Relaxed surfaces of CrMnSi2 (P21)

Miller indices refer to the conventional cell with roughly a = 4.6 Å, b = 4.6 Å, c = 4.6 Å, beta = 90.0°. A slab's termination, or an adsorbate's site, needn't be the most stable one. Unless it was free, the lattice is the bulk crystal's, which may come from another functional.

A (100) slab (6 Cr, 6 Mn and 12 Si atoms, net moment 21.8 μB), relaxed in r2SCAN+rVV10:
24
Lattice="4.5576 0 0 0 4.5559 0 0 0 26.7087" pbc="T T F"
Mn 1.616 2.951 7.189
Si 0.694 0.676 7.285
Cr 2.968 0.53 8.1
Si 3.841 2.734 8.084
Cr 0.625 4.064 9.449
Si 1.578 1.831 9.538
Si 2.968 4.143 10.331
Mn 3.93 1.793 10.458
Mn 1.66 2.82 11.708
Si 0.705 0.46 11.785
Si 3.848 2.749 12.648
Cr 2.909 0.546 12.716
Cr 0.63 4.079 13.993
Si 1.569 1.877 14.061
Si 2.984 4.165 14.924
Mn 3.939 1.805 15.001
Mn 1.651 2.832 16.251
Si 0.69 0.482 16.378
Si 3.857 2.794 17.171
Cr 2.904 0.562 17.26
Si 1.562 1.892 18.625
Cr 0.69 4.095 18.609
Si 2.973 3.949 19.424
Mn 3.895 1.675 19.52

A (010) slab (6 Cr, 6 Mn and 12 Si atoms, net moment 22.1 μB), relaxed in r2SCAN+rVV10 with the first 8 atoms held:
24
Lattice="4.5559 0 0 0.0173 4.5544 0 0 0 26.7026" pbc="T T F"
Cr 4.042 0.635 11.698
Si 0.441 2.989 11.773
Si 1.845 0.704 12.638
Mn 2.8 2.895 12.726
Cr 0.531 3.92 13.976
Si 4.132 1.566 14.052
Si 2.728 3.85 14.917
Mn 1.773 1.66 15.005
Cr 4.076 0.496 7.077
Si 0.436 2.769 7.267
Si 1.851 0.693 8.079
Mn 2.714 2.9 8.123
Cr 0.519 3.901 9.427
Si 4.129 1.574 9.487
Mn 1.775 1.649 10.444
Si 2.728 3.844 10.353
Cr 4.046 0.637 16.271
Si 0.456 2.982 16.366
Si 1.833 0.656 17.16
Mn 2.81 2.888 17.252
Si 4.139 1.577 18.65
Cr 0.472 3.911 18.609
Si 2.747 4.063 19.401
Mn 1.818 1.794 19.5

A (001) slab (6 Cr, 6 Mn and 12 Si atoms, net moment 21.5 μB), relaxed in r2SCAN+rVV10 with the first 8 atoms held:
24
Lattice="4.5576 0 0 0 4.5545 0 0 0 26.697" pbc="T T F"
Cr 0.628 3.887 11.696
Si 2.982 2.956 11.783
Si 0.704 1.529 12.642
Cr 2.907 0.598 12.729
Mn 3.936 2.853 13.979
Si 1.569 3.808 14.055
Si 3.847 0.659 14.925
Mn 1.657 1.615 15.001
Cr 0.515 3.848 7.089
Si 2.795 2.971 7.3
Cr 2.914 0.7 8.119
Si 0.69 1.54 8.094
Mn 3.928 2.866 9.462
Si 1.596 3.824 9.494
Si 3.841 0.665 10.353
Mn 1.647 1.626 10.446
Cr 0.637 3.871 16.276
Si 2.985 2.907 16.365
Si 0.676 1.532 17.158
Cr 2.911 0.561 17.277
Mn 3.938 2.894 18.587
Si 1.588 3.797 18.684
Si 4.099 0.628 19.423
Mn 1.822 1.58 19.499

A (101) slab (8 Cr, 8 Mn and 16 Si atoms, net moment 31.1 μB), relaxed in r2SCAN+rVV10:
32
Lattice="4.5576 0 0 0 6.4297 0 0 0 26.8068" pbc="T T F"
Si 1.56 0.386 7.102
Si 0.634 4.627 7.708
Mn 3.838 0.136 7.805
Cr 2.88 4.115 8.368
Cr 0.672 2.318 8.516
Si 2.99 1.853 9.322
Mn 1.641 6.307 9.433
Si 3.843 5.587 10.015
Si 1.591 3.977 10.35
Si 0.73 1.425 10.972
Mn 3.941 3.29 11.015
Cr 2.942 0.83 11.682
Cr 0.653 5.607 11.881
Mn 1.685 3.141 12.59
Si 3 5.034 12.595
Si 3.877 2.415 13.222
Si 1.598 0.805 13.585
Mn 3.964 0.079 14.217
Si 0.721 4.615 14.212
Cr 2.931 4.042 14.925
Cr 0.663 2.389 15.125
Si 3.009 1.794 15.835
Mn 1.662 6.359 15.792
Si 3.87 5.672 16.457
Si 1.564 4.062 16.791
Mn 3.92 3.342 17.374
Si 0.711 1.367 17.485
Cr 2.95 0.902 18.29
Cr 0.602 5.534 18.439
Mn 1.56 3.083 19.002
Si 2.913 5.023 19.098
Si 3.839 2.834 19.705

A (011) slab (8 Cr, 8 Mn and 16 Si atoms, net moment 29.6 μB), relaxed in r2SCAN+rVV10 with the first 10 atoms held:
32
Lattice="4.5545 0 0 -0.0173 6.4442 0 0 0 26.7803" pbc="T T F"
Mn 2.905 5.647 11.701
Cr 0.65 4.035 11.858
Mn 1.684 1.537 12.589
Si 3.008 3.42 12.581
Si 3.878 0.805 13.196
Si 1.581 5.639 13.584
Si 0.729 3.032 14.192
Cr 3.939 4.917 14.2
Mn 2.922 2.426 14.923
Cr 0.667 0.815 15.081
Si 1.614 5.115 7.066
Si 0.611 3 7.761
Cr 3.883 4.991 7.796
Mn 2.869 2.522 8.389
Cr 0.629 0.693 8.522
Si 2.959 0.243 9.313
Mn 1.637 4.722 9.44
Si 3.843 4.038 9.998
Si 1.581 2.373 10.352
Cr 3.927 1.692 10.973
Si 0.709 6.267 10.963
Si 3.023 0.193 15.798
Mn 1.675 4.759 15.789
Si 3.893 4.045 16.43
Si 1.576 2.454 16.799
Cr 3.92 1.728 17.374
Si 0.728 6.222 17.46
Mn 2.96 5.757 18.274
Cr 0.61 3.965 18.426
Mn 1.605 1.485 19.012
Si 2.906 3.477 19.082
Si 3.886 1.364 19.751

A (110) slab (8 Cr, 8 Mn and 16 Si atoms, net moment 31.3 μB), relaxed in r2SCAN+rVV10 with the first 12 atoms held:
32
Lattice="4.5559 0 0 0.0173 6.4432 0 0 0 26.7762" pbc="T T F"
Si 4.15 2.216 10.966
Mn 2.817 4.093 10.969
Mn 1.79 1.609 11.706
Cr 4.059 0 11.865
Cr 0.549 3.934 12.578
Si 1.88 5.827 12.579
Si 2.745 3.219 13.193
Si 0.458 1.611 13.583
Mn 2.817 0.869 14.19
Si 4.167 5.436 14.187
Mn 1.808 4.828 14.928
Cr 4.077 3.219 15.086
Si 0.396 1.23 7.046
Si 4.105 5.446 7.679
Mn 2.682 0.91 7.758
Mn 1.795 4.902 8.37
Cr 4.091 3.148 8.498
Si 1.865 2.63 9.316
Cr 0.505 0.675 9.399
Si 2.732 6.434 9.992
Si 0.469 4.795 10.338
Cr 0.541 0.706 15.784
Si 1.875 2.597 15.787
Si 2.755 0.028 16.418
Si 0.454 4.854 16.811
Mn 2.791 4.141 17.345
Si 4.162 2.185 17.447
Mn 1.845 1.71 18.262
Cr 4.017 6.368 18.413
Cr 0.442 3.872 19.037
Si 1.764 5.856 19.041
Si 2.73 3.741 19.746

A (102) slab (10 Cr, 10 Mn and 20 Si atoms, net moment 44.1 μB), relaxed in r2SCAN+rVV10:
40
Lattice="4.5576 0 0 0 10.1692 0 0 0 23.0751" pbc="T T F"
Mn 1.828 2.464 7.137
Cr 0.584 5.254 7.136
Si 1.374 0.062 7.243
Si 0.609 7.859 7.152
Si 4.085 2.087 7.415
Cr 2.86 7.003 7.497
Si 2.872 4.53 7.778
Mn 3.689 9.664 7.789
Si 0.769 3.597 9.164
Mn 1.654 8.815 9.217
Cr 0.64 1.2 9.343
Si 1.589 6.293 9.38
Si 3.857 7.92 9.545
Cr 2.975 2.835 9.648
Mn 3.947 5.383 9.767
Si 2.963 0.457 9.923
Mn 1.707 4.751 11.22
Si 0.73 9.705 11.245
Cr 0.662 7.322 11.331
Si 1.62 2.224 11.467
Si 3.899 3.853 11.608
Cr 2.941 8.924 11.744
Si 3.008 6.541 11.83
Mn 3.986 1.326 11.855
Si 0.684 5.62 13.152
Mn 1.668 0.693 13.308
Cr 0.696 3.241 13.427
Si 1.578 8.326 13.53
Cr 2.919 4.876 13.732
Si 3.868 9.953 13.695
Si 3.047 2.48 13.911
Mn 3.932 7.431 13.858
Si 0.593 1.547 15.298
Mn 1.411 6.582 15.286
Cr 0.581 9.243 15.578
Si 1.806 3.99 15.66
Si 3.653 6.015 15.833
Cr 2.863 0.823 15.939
Mn 4.106 3.612 15.939
Si 2.888 8.387 15.923

A (210) slab (10 Cr, 10 Mn and 20 Si atoms, net moment 41.8 μB), relaxed in r2SCAN+rVV10 with the first 10 atoms held:
40
Lattice="4.5559 0 0 0.0173 10.1897 0 0 0 23.0631" pbc="T T F"
Si 1.863 0.947 9.812
Si 4.15 0.068 11.214
Cr 0.549 5.264 11.249
Cr 4.077 7.87 11.366
Si 0.458 2.742 11.469
Si 2.745 4.392 11.607
Mn 1.808 9.446 11.725
Mn 2.817 1.847 11.811
Si 1.88 7.06 11.849
Si 4.167 6.18 13.251
Cr 0.562 3.024 7.094
Si 4.123 8.291 7.123
Cr 4.04 5.813 7.182
Si 0.436 0.562 7.271
Si 2.813 2.546 7.493
Mn 1.802 7.476 7.56
Si 1.762 5.016 7.791
Mn 2.761 10.094 7.759
Si 4.16 4.121 9.147
Cr 0.536 9.327 9.204
Cr 4.071 1.735 9.32
Si 0.454 6.822 9.414
Si 2.744 8.459 9.577
Mn 1.799 3.347 9.683
Mn 2.794 5.909 9.771
Cr 0.558 1.196 13.305
Cr 4.107 3.788 13.411
Si 0.468 8.858 13.528
Si 2.77 0.305 13.638
Si 1.901 3.03 13.839
Mn 1.818 5.413 13.753
Mn 2.812 7.966 13.86
Si 4.04 2.086 15.301
Cr 0.441 7.177 15.346
Cr 4.041 9.835 15.545
Si 0.64 4.573 15.614
Si 2.681 6.572 15.796
Mn 1.756 1.38 15.877
Mn 2.931 4.131 15.874
Si 1.792 9.052 15.898

A (021) slab (12 Cr, 12 Mn and 24 Si atoms, net moment 47.4 μB), relaxed in r2SCAN+rVV10 with the first 16 atoms held:
48
Lattice="4.5545 0 0 -0.0346 10.1879 0 0 0 25.1025" pbc="T T F"
Si 0.711 1.093 11.216
Mn 1.649 6.294 11.261
Cr 0.615 8.895 11.358
Si 1.564 3.757 11.464
Si 3.843 5.408 11.606
Mn 2.905 0.286 11.719
Cr 3.922 2.878 11.82
Si 2.973 8.083 11.848
Mn 1.667 2.219 13.299
Si 0.694 7.206 13.254
Cr 0.633 4.821 13.396
Si 1.547 9.87 13.502
Si 3.86 1.333 13.644
Mn 2.888 6.399 13.757
Si 2.991 4.008 13.886
Cr 3.904 8.991 13.858
Si 0.609 9.331 7.136
Mn 1.72 4.01 7.172
Cr 0.545 6.822 7.179
Si 1.472 1.557 7.255
Si 3.966 3.568 7.459
Mn 2.824 8.522 7.576
Cr 3.774 0.954 7.729
Si 2.823 6.053 7.771
Mn 1.637 0.166 9.213
Si 0.71 5.146 9.196
Cr 0.627 2.745 9.309
Si 1.532 7.82 9.42
Si 3.813 9.486 9.572
Mn 2.913 4.378 9.665
Si 2.963 1.974 9.849
Cr 3.877 6.939 9.761
Si 0.662 3.097 15.255
Mn 1.655 8.344 15.336
Cr 0.648 0.723 15.438
Si 1.577 5.819 15.545
Si 3.877 7.432 15.682
Mn 2.881 2.339 15.778
Cr 3.927 4.927 15.914
Si 2.962 10.172 15.922
Mn 1.674 4.164 17.316
Si 0.59 9.23 17.32
Si 1.639 1.556 17.612
Cr 0.63 6.797 17.577
Si 3.933 3.405 17.726
Mn 2.858 8.492 17.914
Cr 3.928 1.002 17.973
Si 2.93 6.04 17.953

A (10-2) slab (12 Cr, 12 Mn and 24 Si atoms, net moment 46.2 μB), relaxed in r2SCAN+rVV10:
48
Lattice="4.5576 0 0 0 10.2002 0 0 0 25.0787" pbc="T T F"
Si 1.596 1.458 7.133
Cr 0.705 6.603 7.131
Mn 1.666 3.866 7.223
Si 0.622 9.066 7.329
Mn 3.902 2.229 7.573
Si 3.014 7.225 7.551
Cr 2.881 9.778 7.717
Si 3.926 4.684 7.772
Cr 0.605 0.347 9.202
Si 1.592 5.585 9.19
Mn 1.667 7.94 9.321
Si 0.675 2.842 9.437
Si 2.946 1.21 9.545
Mn 3.94 6.328 9.688
Cr 2.905 3.75 9.756
Si 3.871 8.715 9.812
Cr 0.629 4.41 11.244
Si 1.561 9.614 11.189
Mn 1.652 1.793 11.354
Si 0.7 6.949 11.452
Si 2.977 5.274 11.596
Mn 3.921 0.23 11.701
Si 3.84 2.619 11.831
Cr 2.9 7.814 11.793
Si 1.561 3.481 13.248
Cr 0.621 8.486 13.285
Mn 1.642 5.87 13.377
Si 0.698 0.826 13.483
Si 2.979 9.35 13.627
Mn 3.931 4.307 13.724
Cr 2.908 1.69 13.835
Si 3.839 6.686 13.889
Cr 0.626 2.349 15.322
Si 1.592 7.585 15.267
Mn 1.661 9.972 15.391
Si 0.667 4.889 15.534
Si 2.954 3.258 15.642
Mn 3.946 8.36 15.758
Si 3.87 0.514 15.888
Cr 2.884 5.753 15.877
Si 1.647 1.416 17.306
Cr 0.602 6.522 17.362
Mn 1.623 3.87 17.506
Si 0.735 9.074 17.527
Si 2.901 7.234 17.75
Mn 3.944 2.234 17.856
Si 3.875 4.642 17.946
Cr 2.983 9.697 17.947

A (10-1) slab (8 Cr, 8 Mn and 16 Si atoms, net moment 30.9 μB), relaxed in r2SCAN+rVV10:
32
Lattice="4.5576 0 0 0 6.4542 0 0 0 26.7408" pbc="T T F"
Si 0.728 2.804 7.002
Cr 3.009 3.1 7.68
Si 1.62 5.026 7.689
Mn 3.942 5.598 8.383
Mn 1.604 0.864 8.508
Si 3.823 1.403 9.294
Cr 0.64 3.34 9.398
Si 2.969 4.043 9.941
Si 0.682 5.661 10.349
Si 1.557 1.798 10.954
Cr 2.904 6.369 10.976
Mn 3.91 2.419 11.664
Mn 1.654 4.031 11.843
Cr 0.615 0.082 12.573
Si 3.847 4.641 12.562
Si 2.969 0.803 13.185
Si 0.69 2.419 13.556
Cr 2.893 3.14 14.168
Si 1.568 5.035 14.179
Mn 3.932 5.646 14.898
Mn 1.631 0.803 15.077
Si 3.836 1.425 15.787
Cr 0.625 3.307 15.765
Si 2.96 4.015 16.391
Si 0.691 5.634 16.8
Cr 2.919 6.336 17.343
Si 1.544 1.819 17.447
Mn 3.883 2.358 18.232
Mn 1.663 4.078 18.358
Cr 0.73 0.122 19.061
Si 3.898 4.65 19.052
Si 3.007 0.418 19.739
